Relaxed surfaces of RuGa (Pm-3m)

Miller indices refer to the conventional cell with roughly a = 3.0 Å. A slab's termination, or an adsorbate's site, needn't be the most stable one. Unless it was free, the lattice is the bulk crystal's, which may come from another functional.

A (110) slab (4 Ga and 4 Ru atoms), relaxed in RPBE:
8
Lattice="3.0478 0 0 0 4.3103 0 0 0 20.8854" pbc="T T F"
Ga 1.524 2.155 7.119
Ru 0 0 7.298
Ga 1.524 0 9.382
Ru 0 2.155 9.385
Ru 0 0 11.501
Ga 1.524 2.155 11.504
Ru 0 2.155 13.588
Ga 1.524 0 13.766

A (110) slab with N added as an adsorbate (8 Ga, 1 N and 8 Ru atoms), relaxed in RPBE with the first 8 atoms held:
17
Lattice="3.0478 4.3103 0 -3.0478 4.3103 0 0 0 20.8854" pbc="T T F"
Ga -1.524 2.155 5.869
Ga 1.524 2.155 5.869
Ru 0 0 6.048
Ru 0 4.31 6.048
Ru 0 2.155 8.135
Ga -1.524 4.31 8.132
Ga 1.524 4.31 8.132
Ru 0 6.465 8.135
Ga -1.524 2.17 10.203
Ga -1.524 6.453 10.243
Ru 0.018 4.314 10.307
Ru 3.03 4.314 10.307
Ga -1.524 4.18 12.409
Ru 0.114 2.168 12.477
Ga 1.524 4.552 12.536
Ru -0.114 6.478 12.477
N 1.524 2.736 13.56

A (110) slab with N added as an adsorbate (8 Ga, 1 N and 8 Ru atoms), relaxed in RPBE with the first 8 atoms held:
17
Lattice="3.0478 4.3103 0 -3.0478 4.3103 0 0 0 20.8854" pbc="T T F"
Ga -1.524 2.155 5.869
Ga 1.524 2.155 5.869
Ru 0 0 6.048
Ru 0 4.31 6.048
Ru 0 2.155 8.135
Ga -1.524 4.31 8.132
Ga 1.524 4.31 8.132
Ru 0 6.465 8.135
Ga 1.524 2.155 10.196
Ru 0 0 10.296
Ga -1.524 2.155 10.278
Ru 0 4.31 10.296
Ga 1.524 4.122 12.44
Ga -1.524 4.498 12.44
Ru -0.113 2.155 12.552
Ru 0.113 6.465 12.552
N -1.524 2.155 13.709
